Relaxed point defects in HgGa4As4S (R3m)

Each is one defect in a periodic cell, named by the atoms that it adds and removes. Nearby atoms may have rearranged, and its site needn't be the most stable one. Unless it was free, the lattice is the bulk crystal's, which may come from another functional.

One Hg vacancy (As28Ga28Hg6S7, charge +1, atomic moments summing to 0.6 μB), relaxed in r2SCAN:
69
Lattice="-8.0478 -6.9696 0 2.012 -10.4544 0 0 -2.3232 16.6115" pbc="T T T"
Hg -2.053 -10.602 0.133
Hg -5.879 -10.498 0.114
Hg -3.87 -7.062 0.134
Hg -4.047 -13.875 0.166
Hg 0.062 -6.875 0.152
Hg -2.093 -3.552 0.175
As -6.065 -10.366 2.634
As -4.041 -6.827 2.639
As -4.24 -14.165 2.676
As -2.033 -10.523 2.663
As 0.034 -7.059 2.671
As -1.905 -3.203 2.672
Ga -2.08 -8.138 3.329
Ga -6.191 -7.923 3.333
Ga -3.988 -4.466 3.35
Ga -6.244 -15.725 3.385
Ga -4.13 -11.733 3.363
Ga 0.275 -11.163 3.39
Ga -0.003 -4.645 3.354
As -6.056 -15.147 5.81
As -4.05 -11.625 5.813
As 0.007 -11.577 5.827
As -6.046 -8.109 5.809
As -2.014 -8.14 5.8
As -4.025 -4.628 5.812
As -0.014 -4.635 5.816
Ga -4.019 -16.261 6.636
Ga -6.052 -12.811 6.583
Ga -2.006 -12.765 6.596
Ga -4.019 -9.291 6.597
Ga -2.013 -5.823 6.608
Ga 0.005 -2.306 6.62
Ga 0.003 -9.29 6.686
As -4.016 -16.249 9.091
As -6.043 -12.79 9.052
As -2.019 -12.75 9.065
As -4.015 -9.29 9.071
As -0.021 -9.265 9.13
As -2.025 -5.815 9.078
As -0.008 -2.32 9.078
Ga -6.019 -10.469 9.829
Ga -2.023 -3.491 9.849
Ga -6.032 -17.415 9.856
Ga -4.012 -13.93 9.872
Ga -2.003 -10.453 9.922
Ga -4.024 -6.983 9.901
Ga 0.005 -6.945 9.914
As -6.04 -17.393 12.315
As -4.017 -13.93 12.342
As -6.004 -10.473 12.286
As -2.044 -3.501 12.312
As -1.987 -10.445 12.401
As -4.044 -6.993 12.38
As -0.003 -6.934 12.387
Ga -6.02 -15.08 13.135
Ga -2.025 -15.128 13.143
Ga 0.053 -11.652 13.086
Ga -3.99 -11.623 13.141
Ga -6.078 -8.174 13.057
Ga 0.016 -4.586 13.065
Ga -1.996 -8.118 13.163
S -2.045 -15.178 15.439
S -6.035 -15.075 15.428
S 0.177 -11.748 15.437
S -3.948 -11.607 15.437
S -6.213 -8.269 15.411
S 0.018 -4.442 15.415
S -1.974 -8.107 15.46
As -8.019 -9.317 16.318

Ga in place of one As atom (As27Ga29Hg7S7, atomic moments summing to 1.2 μB), relaxed in r2SCAN:
70
Lattice="-8.0478 -6.9696 0 2.012 -10.4544 0 0 -2.3232 16.6115" pbc="T T T"
Hg -1.973 -10.46 0.005
Hg 0.024 -7.036 0.006
Hg -7.998 -7.017 0.103
As -4.036 -13.953 2.543
As -6.053 -10.469 2.532
As -4.014 -6.945 2.536
As -2.013 -3.472 2.549
Ga -6.072 -17.399 2.562
As -2.021 -10.466 2.562
As 0.006 -6.97 2.56
Ga -6.033 -15.079 3.427
Ga -4.041 -11.629 3.359
Ga -0.023 -11.625 3.427
Ga -5.978 -8.16 3.384
Ga -2.007 -8.134 3.354
Ga -4.024 -4.631 3.361
Ga -0.01 -4.636 3.362
As -4.043 -11.611 5.819
As -6.058 -8.119 5.835
As -2.024 -8.118 5.815
As -4.037 -4.632 5.821
As -0.009 -4.635 5.82
As -6.045 -15.071 5.865
As -0.03 -11.617 5.863
Ga -4.023 -16.251 6.645
Ga -4.018 -9.292 6.623
Ga -0.004 -9.288 6.633
Ga -2.012 -5.802 6.62
Ga -0.012 -2.322 6.647
Ga -6.044 -12.756 6.662
Ga -2.033 -12.78 6.656
As -4.023 -16.255 9.094
As -6.043 -12.763 9.106
As -2.029 -12.776 9.101
As -4.033 -9.282 9.077
As -0.012 -9.291 9.081
As -2.013 -5.798 9.069
As -0.002 -2.316 9.096
Ga -6.032 -17.419 9.892
Ga -4.025 -13.941 9.911
Ga -2.014 -10.454 9.889
Ga -6.026 -10.448 9.907
Ga -4.005 -6.965 9.885
Ga 0.001 -6.978 9.882
Ga -2.009 -3.488 9.892
As -6.033 -17.424 12.339
As -6.028 -10.455 12.349
As -2.017 -10.453 12.34
As -4.007 -6.962 12.33
As 0.002 -6.979 12.327
As -2.014 -3.485 12.338
As -4.026 -13.943 12.359
Ga -6.029 -15.111 13.14
Ga -1.998 -15.106 13.145
Ga -4.01 -11.627 13.149
Ga 0.007 -11.618 13.126
Ga -6.007 -8.129 13.11
Ga -1.997 -8.136 13.138
Ga 0.01 -4.667 13.107
S -6.031 -15.117 15.423
S -2.004 -15.112 15.429
S -4.011 -11.625 15.434
S 0.022 -11.641 15.397
S -6.023 -8.136 15.373
S -1.988 -8.142 15.424
S 0.005 -4.666 15.371
Hg -4.009 -16.319 16.598
Hg -6.058 -12.785 16.586
Hg -4.036 -9.281 16.588
Hg -1.964 -5.811 16.599

Ga in place of one As atom (As27Ga29Hg7S7, charge +2), loosely relaxed in r2SCAN:
70
Lattice="-8.0478 -6.9696 0 2.012 -10.4544 0 0 -2.3232 16.6115" pbc="T T T"
Hg -4.026 -13.922 0.001
Hg -6.004 -10.473 0.026
Hg -2.013 -10.443 0.023
Hg -8.03 -6.966 0.019
Hg -4.013 -6.991 0.003
Hg 0.017 -6.978 0.01
Hg -1.989 -3.484 0.026
As -4.03 -6.966 2.549
As -6.042 -17.422 2.568
As -4.022 -13.934 2.552
As -6.042 -10.44 2.573
As -2.017 -10.444 2.571
As -0.01 -6.963 2.565
As -2.029 -3.473 2.575
Ga -6.027 -15.095 3.319
Ga -4.026 -11.622 3.333
Ga -6.028 -8.122 3.349
Ga -2.015 -8.128 3.348
Ga -4.023 -4.657 3.345
Ga 0.006 -4.648 3.332
Ga 0.004 -11.611 3.352
As -6.037 -15.119 5.831
As -3.983 -11.593 5.836
As -0.002 -11.594 5.806
As -6.04 -8.116 5.807
As -2.018 -8.117 5.808
As -4.038 -4.63 5.802
As -0.051 -4.614 5.841
Ga -6.037 -12.761 6.343
Ga -3.994 -16.265 6.632
Ga -1.966 -12.79 6.639
Ga -4.024 -9.266 6.611
Ga -0.018 -9.287 6.626
Ga -2.05 -5.819 6.621
Ga 0.007 -2.282 6.621
As -3.998 -16.283 9.077
As -1.917 -12.763 9.082
As -4.013 -9.343 9.062
As 0.014 -9.231 9.073
As -2.089 -5.811 9.068
As -0.018 -2.277 9.071
Ga -5.972 -12.837 9.212
Ga -3.917 -13.932 9.84
Ga -6.036 -17.356 9.919
Ga -1.988 -10.447 9.919
Ga -6.09 -10.325 9.92
Ga -4.058 -7.015 9.934
Ga -0.113 -6.902 9.894
Ga -1.981 -3.495 9.922
As -3.976 -13.948 12.311
As -6.018 -10.469 12.344
As 0.022 -6.959 12.336
As -6.022 -17.419 12.355
As -1.978 -10.459 12.358
As -3.999 -6.985 12.366
As -1.983 -3.495 12.364
Ga -5.993 -15.086 13.132
Ga -3.988 -11.636 13.132
Ga -1.971 -15.112 13.168
Ga 0.029 -11.629 13.167
Ga -1.985 -8.15 13.171
Ga -6.022 -8.118 13.165
Ga 0.025 -4.656 13.188
S -6.028 -15.091 15.411
S -1.991 -15.103 15.442
S -4.016 -11.622 15.409
S 0.011 -11.62 15.447
S -6.022 -8.133 15.437
S -1.996 -8.123 15.442
S 0.025 -4.649 15.458

Ga in place of one As atom (As27Ga29Hg7S7, charge +1, atomic moments summing to 0.6 μB), relaxed in r2SCAN:
70
Lattice="-8.0478 -6.9696 0 2.012 -10.4544 0 0 -2.3232 16.6115" pbc="T T T"
Hg -4.025 -13.925 0.01
Hg -6.018 -10.466 0.029
Hg -1.996 -10.449 0.022
Hg -4.036 -6.997 0.029
Hg 0.003 -6.971 0.02
Hg -2.018 -3.502 0.043
Hg -0.001 -0.01 0.02
As -6.048 -17.426 2.566
As -4.037 -13.94 2.556
As -6.048 -10.455 2.575
As -2.025 -10.457 2.568
As -4.041 -6.975 2.572
As -0.02 -6.968 2.57
As -2.035 -3.485 2.587
Ga -6.039 -15.106 3.331
Ga -4.028 -11.631 3.348
Ga -0.001 -11.616 3.359
Ga -6.041 -8.139 3.36
Ga -2.02 -8.143 3.355
Ga -4.036 -4.659 3.356
Ga -0.002 -4.654 3.356
As -6.042 -15.126 5.8
As -4.012 -11.617 5.817
As -0.005 -11.605 5.817
As -6.052 -8.134 5.819
As -2.027 -8.134 5.819
As -4.04 -4.642 5.814
As -0.027 -4.646 5.835
Ga -6.028 -12.802 6.542
Ga -4.016 -16.272 6.627
Ga -1.992 -12.785 6.632
Ga -4.035 -9.301 6.617
Ga -0.005 -9.287 6.629
Ga -2.035 -5.822 6.626
Ga -0.004 -2.32 6.629
As -4.02 -16.268 9.079
Ga -5.991 -12.809 9.071
As -1.951 -12.747 9.081
As -4.061 -9.368 9.076
As 0.016 -9.2 9.085
As -2.099 -5.816 9.081
As -0.031 -2.291 9.086
Ga -3.976 -13.901 9.845
Ga -6.047 -17.364 9.918
Ga -2.001 -10.426 9.914
Ga -4.086 -7.024 9.926
Ga -0.091 -6.853 9.932
Ga -2.016 -3.487 9.916
Ga -6.133 -10.407 9.975
As -4.004 -13.938 12.316
As -6.035 -17.411 12.36
As -6.039 -10.457 12.396
As -2.002 -10.445 12.359
As -4.027 -6.975 12.365
As -0.008 -6.956 12.366
As -2.009 -3.486 12.364
Ga -6.015 -15.081 13.139
Ga -4.003 -11.633 13.147
Ga -2.001 -15.099 13.16
Ga 0.01 -11.616 13.154
Ga -6.038 -8.115 13.178
Ga -2.016 -8.139 13.178
Ga -0.002 -4.651 13.195
S -6.038 -15.093 15.421
S -2.003 -15.1 15.438
S -4.018 -11.623 15.427
S 0.007 -11.61 15.434
S -6.04 -8.128 15.45
S -2.025 -8.134 15.452
S -0.007 -4.657 15.466

Ga in place of one As atom (As27Ga29Hg7S7, charge -2), relaxed in r2SCAN:
70
Lattice="-8.0478 -6.9696 0 2.012 -10.4544 0 0 -2.3232 16.6115" pbc="T T T"
Hg -2.027 -10.487 0.024
Hg -6.04 -10.432 0.015
Hg -3.985 -6.987 0.011
As -6.048 -17.416 2.55
As -4.034 -13.937 2.549
As -0.009 -6.97 2.538
As -2.016 -3.479 2.538
As -2.037 -10.457 2.577
As -6.048 -10.438 2.57
As -4.027 -6.963 2.565
Ga 0.002 -4.657 3.35
Ga -6.034 -15.103 3.357
Ga -4.036 -11.627 3.368
Ga 0.001 -11.618 3.355
Ga -6.036 -8.125 3.366
Ga -2.008 -8.131 3.357
Ga -4.014 -4.64 3.353
As -6.043 -15.098 5.816
As -4.036 -11.614 5.827
As -0.005 -11.61 5.814
As -6.052 -8.121 5.823
As -2.025 -8.126 5.812
As -0.006 -4.657 5.808
As -4.019 -4.632 5.81
Ga -4.004 -16.252 6.639
Ga -2.006 -12.774 6.647
Ga -4.028 -9.291 6.643
Ga -0.006 -9.288 6.641
Ga -2.007 -5.812 6.647
Ga -0.001 -2.343 6.639
Ga -6.032 -12.786 6.653
As -4.036 -16.26 9.069
As -6.041 -12.775 9.098
As -2.015 -12.769 9.093
As -4.038 -9.291 9.09
As 0.004 -9.292 9.072
As -2.02 -5.807 9.095
As -0.009 -2.305 9.069
Ga -4.01 -13.952 9.914
Ga -6.053 -10.451 9.915
Ga -2 -10.441 9.911
Ga -4.034 -6.968 9.913
Ga 0.005 -6.983 9.917
Ga -1.994 -3.484 9.908
Ga -6.028 -17.423 9.994
Ga -6.041 -17.419 12.373
As -4.017 -13.923 12.365
As -0.049 -13.938 12.359
As -6.031 -10.461 12.365
As -2.014 -10.452 12.363
As -4.022 -7.02 12.365
As 0.03 -6.936 12.369
Ga -6.005 -15.182 13.115
Ga -2.016 -15.152 13.107
Ga -4.008 -11.614 13.112
Ga 0.076 -11.588 13.112
Ga -6.112 -8.11 13.121
Ga -1.968 -8.125 13.104
Ga -0.019 -4.624 13.1
S -2.028 -15.123 15.421
S -4.019 -11.617 15.424
S -1.986 -8.132 15.418
S -0.004 -4.619 15.416
S -6.03 -15.038 15.46
S -0.061 -11.654 15.456
S -5.983 -8.167 15.459
Hg -6.041 -19.706 16.591
Hg -4.057 -16.291 16.592
Hg 0.045 -9.323 16.579
Hg -2.002 -5.809 16.584

Ga in place of one As atom (As27Ga29Hg7S7, charge -1, atomic moments summing to 0.6 μB), relaxed in r2SCAN:
70
Lattice="-8.0478 -6.9696 0 2.012 -10.4544 0 0 -2.3232 16.6115" pbc="T T T"
Hg -6.017 -17.391 -0.001
Hg -4.031 -13.983 0.001
Hg -2.036 -10.502 0.034
Hg -6.039 -10.402 0.032
Hg -3.964 -6.989 0.023
Hg 0.035 -7.001 0.004
As -2.017 -3.479 2.546
As -6.048 -17.417 2.557
As -4.031 -13.936 2.558
As -2.033 -10.453 2.579
As -6.048 -10.443 2.576
As -4.027 -6.964 2.568
As -0.008 -6.969 2.558
Ga -6.032 -15.103 3.358
Ga -4.031 -11.626 3.366
Ga 0 -11.619 3.354
Ga -6.035 -8.126 3.359
Ga -2.01 -8.13 3.36
Ga -0.001 -4.655 3.352
Ga -4.013 -4.642 3.354
As -6.044 -15.098 5.814
As -4.035 -11.615 5.824
As -0.01 -11.614 5.811
As -6.048 -8.126 5.813
As -2.026 -8.126 5.813
As -0.005 -4.657 5.807
As -4.021 -4.636 5.811
Ga -4.008 -16.26 6.619
Ga -6.031 -12.786 6.64
Ga -2.01 -12.78 6.64
Ga -4.027 -9.294 6.633
Ga -0.007 -9.291 6.622
Ga -2.005 -5.811 6.639
Ga 0.001 -2.34 6.613
As -0.003 -2.315 9.047
As -4.035 -16.272 9.054
As -6.043 -12.777 9.092
As -2.02 -12.779 9.094
As -4.038 -9.291 9.085
As -0.004 -9.294 9.058
As -2.018 -5.803 9.093
Ga -6.038 -17.435 9.941
Ga -4.022 -13.968 9.894
Ga -6.049 -10.452 9.904
Ga -2.006 -10.45 9.892
Ga -4.029 -6.969 9.901
Ga 0.005 -6.986 9.899
Ga -1.989 -3.478 9.895
Ga -6.015 -17.445 12.323
As -2.047 -10.463 12.348
As -4.046 -13.983 12.352
As -0.002 -13.887 12.352
As -6.03 -10.439 12.359
As -3.995 -6.98 12.356
As 0.013 -6.953 12.356
Ga -1.998 -15.109 13.12
Ga -4.049 -11.647 13.123
Ga -6.071 -8.069 13.149
Ga -1.991 -8.13 13.123
Ga -0.003 -4.615 13.119
Ga -6.071 -15.164 13.195
Ga 0.011 -11.524 13.166
S -2.014 -15.118 15.418
S -4.018 -11.627 15.417
S -1.979 -8.136 15.421
S -0.002 -4.624 15.417
S -6.027 -15.051 15.487
S -0.044 -11.644 15.469
S -5.97 -8.167 15.464
Hg -1.999 -5.816 16.601
